Relaxed crystal structures

Al4Sb3As (P-43m), relaxed in r2SCAN+rVV10:
{"group": "P-43m", "cell": {"a": 6.035}, "sites": [["Al", "4e", 0.2402, 0.2402, 0.2402], ["Sb", "3c", 0, 0.5, 0.5], ["As", "1a", 0, 0, 0]]}

FeAl15Sb12As4 (R3m), relaxed in r2SCAN+rVV10:
{"group": "R3m", "cell": {"a": 17.024, "c": 10.476}, "sites": [["Fe", "3a", 0, 0, 0], ["Al", "9b", 0.0799, 0.9201, 0.6861], ["Al", "9b", 0.1669, 0.8331, 0.3403], ["Al", "9b", 0.2466, 0.7534, 0.0205], ["Al", "18c", 0.0065, 0.2523, 0.0209], ["Sb", "9b", 0.0836, 0.9164, 0.4335], ["Sb", "9b", 0.2521, 0.7479, 0.7678], ["Sb", "18c", 0.0005, 0.2502, 0.7678], ["As", "3a", 0, 0, 0.7649], ["As", "9b", 0.1666, 0.8334, 0.1008]]}

TaAl15Sb12As4 (R3m), relaxed in r2SCAN+rVV10:
{"group": "R3m", "cell": {"a": 17.096, "c": 10.501}, "sites": [["Ta", "3a", 0, 0, 0], ["Al", "9b", 0.0809, 0.9191, 0.6841], ["Al", "9b", 0.1669, 0.8331, 0.3404], ["Al", "9b", 0.2463, 0.7537, 0.0233], ["Al", "18c", 0.0067, 0.2541, 0.0213], ["Sb", "9b", 0.0838, 0.9162, 0.4324], ["Sb", "9b", 0.2492, 0.7508, 0.7705], ["Sb", "18c", 0.0838, 0.4168, 0.4348], ["As", "3a", 0, 0, 0.7557], ["As", "9b", 0.1666, 0.8334, 0.1016]]}

MnAl15Sb12As4 (R3m), relaxed in r2SCAN+rVV10:
{"group": "R3m", "cell": {"a": 17.023, "c": 10.519}, "sites": [["Mn", "3a", 0, 0, 0], ["Al", "9b", 0.0799, 0.9201, 0.6878], ["Al", "9b", 0.1668, 0.8332, 0.3437], ["Al", "9b", 0.2463, 0.7537, 0.0249], ["Al", "18c", 0.0064, 0.2524, 0.0249], ["Sb", "9b", 0.0837, 0.9163, 0.4364], ["Sb", "9b", 0.251, 0.749, 0.7743], ["Sb", "18c", 0.0003, 0.2497, 0.7721], ["As", "3a", 0, 0, 0.7616], ["As", "9b", 0.1664, 0.8336, 0.1053]]}

CrAl15Sb12As4 (R3m), relaxed in r2SCAN+rVV10:
{"group": "R3m", "cell": {"a": 16.974, "c": 10.561}, "sites": [["Cr", "3a", 0, 0, 0], ["Al", "9b", 0.0805, 0.9195, 0.6928], ["Al", "9b", 0.1671, 0.8329, 0.3494], ["Al", "9b", 0.2466, 0.7534, 0.032], ["Al", "18c", 0.0066, 0.2515, 0.0309], ["Sb", "9b", 0.0841, 0.9159, 0.4429], ["Sb", "9b", 0.2529, 0.7471, 0.7822], ["Sb", "18c", 0.0009, 0.2505, 0.7787], ["As", "3a", 0, 0, 0.7628], ["As", "9b", 0.1666, 0.8334, 0.1116]]}

CrAl15Sb12As4 (R3m), relaxed in HSEsol:
{"group": "R3m", "cell": {"a": 16.902, "c": 10.553}, "sites": [["Cr", "3a", 0, 0, 0], ["Al", "9b", 0.0805, 0.9195, 0.6916], ["Al", "9b", 0.167, 0.833, 0.3491], ["Al", "9b", 0.2467, 0.7533, 0.0316], ["Al", "18c", 0.0065, 0.2516, 0.03], ["Sb", "9b", 0.0841, 0.9159, 0.4425], ["Sb", "9b", 0.2523, 0.7477, 0.7828], ["Sb", "18c", 0.0008, 0.2503, 0.7783], ["As", "3a", 0, 0, 0.7612], ["As", "9b", 0.1666, 0.8334, 0.1116]]}

CoAl15Sb12As4 (R3m), relaxed in r2SCAN+rVV10:
{"group": "R3m", "cell": {"a": 16.986, "c": 10.46}, "sites": [["Co", "3a", 0, 0, 0], ["Al", "9b", 0.0791, 0.9209, 0.6855], ["Al", "9b", 0.1668, 0.8332, 0.3387], ["Al", "9b", 0.2468, 0.7532, 0.0169], ["Al", "18c", 0.0066, 0.2515, 0.0193], ["Sb", "9b", 0.0834, 0.9166, 0.4322], ["Sb", "9b", 0.2539, 0.7461, 0.764], ["Sb", "18c", 0.0009, 0.2504, 0.7661], ["As", "3a", 0, 0, 0.7701], ["As", "9b", 0.1668, 0.8332, 0.0989]]}

NiAl15Sb12As4 (R3m), relaxed in r2SCAN+rVV10:
{"group": "R3m", "cell": {"a": 16.941, "c": 10.481}, "sites": [["Ni", "3a", 0, 0, 0], ["Al", "9b", 0.0794, 0.9206, 0.6925], ["Al", "9b", 0.167, 0.833, 0.3459], ["Al", "9b", 0.2469, 0.7531, 0.0242], ["Al", "18c", 0.0065, 0.2501, 0.0273], ["Sb", "9b", 0.0836, 0.9164, 0.4396], ["Sb", "9b", 0.2562, 0.7438, 0.7721], ["Sb", "18c", 0.0014, 0.251, 0.7742], ["As", "3a", 0, 0, 0.7736], ["As", "9b", 0.1668, 0.8332, 0.1066]]}

WAl15Sb12As4 (R3m), relaxed in r2SCAN+rVV10:
{"group": "R3m", "cell": {"a": 17.004, "c": 10.551}, "sites": [["W", "3a", 0, 0, 0], ["Al", "9b", 0.082, 0.918, 0.701], ["Al", "9b", 0.1671, 0.8329, 0.3575], ["Al", "9b", 0.2464, 0.7536, 0.0408], ["Al", "18c", 0.0064, 0.2513, 0.0398], ["Sb", "9b", 0.084, 0.916, 0.4507], ["Sb", "9b", 0.2535, 0.7465, 0.7898], ["Sb", "18c", 0.0005, 0.2508, 0.7874], ["As", "3a", 0, 0, 0.7626], ["As", "9b", 0.1665, 0.8335, 0.1198]]}
